Relaxed structures from a DFT study of the reaction AsH3(g) → AsH2* + H* (dissociative adsorption) at the two atoms of one dimer (bare Si and bare Si) on otherwise Cl-covered Si(001)-2×1

They can include metastable forms and reference structures, such as a clean host or a free molecule. Learned potentials proposed many of the starting structures, and made any amorphous part.

A slab (AsCl14H35Si112), relaxed in r2SCAN+rVV10 with the first 64 atoms held:
162
Lattice="15.3748 0 0 0 15.3748 0 0 0 25" pbc="T T F"
H 1.922 0.789 6
H 5.766 0.789 6
H 9.609 0.789 6
H 13.453 0.789 6
H 1.922 3.055 6
H 5.766 3.055 6
H 9.609 3.055 6
H 13.453 3.055 6
H 1.922 4.633 6
H 5.766 4.633 6
H 9.609 4.633 6
H 13.453 4.633 6
H 1.922 6.899 6
H 5.766 6.899 6
H 9.609 6.899 6
H 13.453 6.899 6
H 1.922 8.476 6
H 5.766 8.476 6
H 9.609 8.476 6
H 13.453 8.476 6
H 1.922 10.742 6
H 5.766 10.742 6
H 9.609 10.742 6
H 13.453 10.742 6
H 1.922 12.32 6
H 5.766 12.32 6
H 9.609 12.32 6
H 13.453 12.32 6
H 1.922 14.586 6
H 5.766 14.586 6
H 9.609 14.586 6
H 13.453 14.586 6
Si 1.922 1.922 6.968
Si 5.766 1.922 6.968
Si 9.609 1.922 6.968
Si 13.453 1.922 6.968
Si 1.922 5.766 6.968
Si 5.766 5.766 6.968
Si 9.609 5.766 6.968
Si 13.453 5.766 6.968
Si 1.922 9.609 6.968
Si 5.766 9.609 6.968
Si 9.609 9.609 6.968
Si 13.453 9.609 6.968
Si 1.922 13.453 6.968
Si 5.766 13.453 6.968
Si 9.609 13.453 6.968
Si 13.453 13.453 6.968
Si 0 1.922 8.327
Si 3.844 1.922 8.327
Si 7.687 1.922 8.327
Si 11.531 1.922 8.327
Si 0 5.766 8.327
Si 3.844 5.766 8.327
Si 7.687 5.766 8.327
Si 11.531 5.766 8.327
Si 0 9.609 8.327
Si 3.844 9.609 8.327
Si 7.687 9.609 8.327
Si 11.531 9.609 8.327
Si 0 13.453 8.327
Si 3.844 13.453 8.327
Si 7.687 13.453 8.327
Si 11.531 13.453 8.327
Si 3.876 0 9.684
Si 7.661 0 9.685
Si 11.563 0 9.684
Si 15.344 0 9.684
Si 3.875 3.844 9.686
Si 7.657 3.842 9.681
Si 11.562 3.842 9.683
Si 15.338 3.845 9.687
Si 3.874 7.687 9.683
Si 7.664 7.687 9.683
Si 11.564 7.687 9.684
Si 15.339 7.687 9.684
Si 3.875 11.53 9.685
Si 7.657 11.533 9.681
Si 11.562 11.533 9.682
Si 15.338 11.53 9.687
Si 1.923 0 10.963
Si 9.613 0 10.968
Si 1.92 3.843 10.961
Si 9.608 3.841 10.959
Si 1.919 7.687 10.96
Si 9.612 7.687 10.966
Si 1.92 11.531 10.961
Si 9.609 11.534 10.958
Si 5.768 0 11.118
Si 13.454 0 11.12
Si 5.769 3.846 11.121
Si 13.446 3.852 11.126
Si 5.769 7.687 11.112
Si 13.453 7.687 11.124
Si 5.769 11.529 11.12
Si 13.446 11.523 11.126
Si 1.922 1.922 12.285
Si 9.618 1.924 12.287
Si 1.916 5.766 12.283
Si 9.642 5.758 12.281
Si 1.916 9.608 12.283
Si 9.645 9.617 12.278
Si 1.923 13.452 12.286
Si 9.618 13.451 12.286
Si 5.769 1.923 12.516
Si 13.451 1.923 12.514
Si 5.773 5.774 12.517
Si 13.42 5.771 12.529
Si 5.773 9.601 12.516
Si 13.42 9.604 12.529
Si 5.768 13.452 12.516
Si 13.451 13.451 12.514
Si 7.804 9.612 13.747
Si 0.092 1.922 13.765
Si 3.753 1.921 13.766
Si 7.785 1.92 13.765
Si 11.444 1.932 13.776
Si 0.078 5.764 13.756
Si 3.751 5.764 13.761
Si 7.802 5.766 13.754
Si 11.417 5.866 13.806
Si 11.418 9.509 13.806
Si 0.079 9.61 13.756
Si 3.751 9.609 13.761
Si 11.444 13.443 13.776
Si 0.092 13.452 13.765
Si 3.753 13.453 13.766
Si 7.785 13.456 13.764
Si 8.66 7.691 14.826
Si 8.429 11.528 14.95
Si 0.712 0 14.977
Si 3.13 0 14.979
Si 8.41 0 14.98
Si 10.829 0 14.98
Si 0.708 3.847 14.974
Si 3.127 3.845 14.973
Si 8.429 3.847 14.953
Si 10.849 3.885 14.958
Si 0.692 7.687 14.967
Si 3.11 7.687 14.959
Si 0.709 11.526 14.975
Si 3.129 11.529 14.974
Si 10.848 11.49 14.957
Si 11.021 7.688 15.298
Cl 0.01 -0.001 16.915
Cl 3.835 -0.001 16.916
Cl 11.523 0 16.921
Cl 0.011 3.844 16.913
Cl 3.839 3.856 16.912
Cl 7.687 3.88 16.898
Cl 11.498 3.886 16.922
Cl 3.79 7.685 16.926
Cl 15.36 7.686 16.904
Cl 0.012 11.528 16.914
Cl 3.844 11.513 16.911
Cl 7.684 11.485 16.894
Cl 11.495 11.489 16.923
Cl 7.704 15.372 16.918
As 7.88 7.709 17.114
H 6.42 7.762 17.46
H 8.364 6.521 17.879
H 8.454 8.849 17.888

A slab (AsCl14H35Si112), relaxed in r2SCAN+rVV10 with the first 64 atoms held:
162
Lattice="15.3748 0 0 0 15.3748 0 0 0 25" pbc="T T F"
H 1.922 0.789 6
H 5.766 0.789 6
H 9.609 0.789 6
H 13.453 0.789 6
H 1.922 3.055 6
H 5.766 3.055 6
H 9.609 3.055 6
H 13.453 3.055 6
H 1.922 4.633 6
H 5.766 4.633 6
H 9.609 4.633 6
H 13.453 4.633 6
H 1.922 6.899 6
H 5.766 6.899 6
H 9.609 6.899 6
H 13.453 6.899 6
H 1.922 8.476 6
H 5.766 8.476 6
H 9.609 8.476 6
H 13.453 8.476 6
H 1.922 10.742 6
H 5.766 10.742 6
H 9.609 10.742 6
H 13.453 10.742 6
H 1.922 12.32 6
H 5.766 12.32 6
H 9.609 12.32 6
H 13.453 12.32 6
H 1.922 14.586 6
H 5.766 14.586 6
H 9.609 14.586 6
H 13.453 14.586 6
Si 1.922 1.922 6.968
Si 5.766 1.922 6.968
Si 9.609 1.922 6.968
Si 13.453 1.922 6.968
Si 1.922 5.766 6.968
Si 5.766 5.766 6.968
Si 9.609 5.766 6.968
Si 13.453 5.766 6.968
Si 1.922 9.609 6.968
Si 5.766 9.609 6.968
Si 9.609 9.609 6.968
Si 13.453 9.609 6.968
Si 1.922 13.453 6.968
Si 5.766 13.453 6.968
Si 9.609 13.453 6.968
Si 13.453 13.453 6.968
Si 0 1.922 8.327
Si 3.844 1.922 8.327
Si 7.687 1.922 8.327
Si 11.531 1.922 8.327
Si 0 5.766 8.327
Si 3.844 5.766 8.327
Si 7.687 5.766 8.327
Si 11.531 5.766 8.327
Si 0 9.609 8.327
Si 3.844 9.609 8.327
Si 7.687 9.609 8.327
Si 11.531 9.609 8.327
Si 0 13.453 8.327
Si 3.844 13.453 8.327
Si 7.687 13.453 8.327
Si 11.531 13.453 8.327
Si 3.876 0 9.685
Si 7.661 0 9.685
Si 11.563 0 9.684
Si 15.345 0 9.683
Si 3.875 3.844 9.685
Si 7.658 3.842 9.681
Si 11.564 3.841 9.681
Si 15.338 3.846 9.688
Si 3.874 7.688 9.684
Si 7.664 7.688 9.683
Si 11.564 7.689 9.684
Si 15.339 7.687 9.684
Si 3.876 11.53 9.687
Si 7.657 11.533 9.682
Si 11.559 11.532 9.684
Si 15.336 11.53 9.687
Si 1.923 0.001 10.964
Si 9.613 0 10.967
Si 1.921 3.845 10.962
Si 9.611 3.839 10.955
Si 1.919 7.688 10.96
Si 9.612 7.69 10.966
Si 1.919 11.532 10.961
Si 9.605 11.53 10.963
Si 5.769 -0.001 11.119
Si 13.455 0 11.118
Si 5.769 3.845 11.118
Si 13.446 3.854 11.128
Si 5.77 7.688 11.112
Si 13.453 7.688 11.124
Si 5.771 11.528 11.122
Si 13.445 11.521 11.128
Si 1.923 1.923 12.286
Si 9.618 1.924 12.286
Si 1.917 5.768 12.285
Si 9.652 5.757 12.271
Si 1.913 9.61 12.283
Si 9.637 9.613 12.29
Si 1.922 13.453 12.286
Si 9.617 13.451 12.285
Si 5.77 1.923 12.516
Si 13.453 1.924 12.513
Si 5.774 5.773 12.513
Si 13.418 5.774 12.532
Si 5.777 9.6 12.521
Si 13.417 9.602 12.532
Si 5.771 13.451 12.517
Si 13.452 13.451 12.513
Si 7.811 5.759 13.73
Si 0.092 1.923 13.765
Si 3.754 1.922 13.766
Si 7.786 1.917 13.765
Si 11.445 1.932 13.773
Si 0.078 5.765 13.758
Si 3.754 5.767 13.762
Si 11.415 5.876 13.811
Si 11.414 9.503 13.811
Si 0.076 9.611 13.759
Si 3.751 9.611 13.757
Si 7.8 9.603 13.77
Si 11.444 13.445 13.77
Si 0.092 13.452 13.767
Si 3.754 13.454 13.765
Si 7.788 13.451 13.768
Si 8.655 7.671 14.835
Si 8.435 3.848 14.941
Si 0.712 0 14.979
Si 3.131 0 14.979
Si 10.831 0.001 14.978
Si 0.709 3.848 14.975
Si 3.129 3.846 14.973
Si 10.853 3.887 14.953
Si 0.692 7.688 14.969
Si 3.109 7.691 14.958
Si 0.711 11.527 14.977
Si 3.131 11.53 14.972
Si 8.436 11.528 14.962
Si 10.856 11.492 14.954
Si 8.413 15.373 14.98
Si 11.018 7.69 15.322
Cl 0.014 0.002 16.917
Cl 3.834 0.002 16.917
Cl 7.706 0.01 16.918
Cl 11.529 0.003 16.918
Cl 0.017 3.845 16.916
Cl 3.844 3.863 16.912
Cl 7.704 3.917 16.892
Cl 11.499 3.884 16.918
Cl 3.793 7.715 16.924
Cl 15.367 7.687 16.909
Cl 0.025 11.531 16.92
Cl 3.848 11.522 16.909
Cl 7.72 11.521 16.915
Cl 11.524 11.511 16.91
As 7.726 7.528 17.075
H 6.37 6.929 17.284
H 7.623 8.831 17.801
H 8.594 6.72 17.981
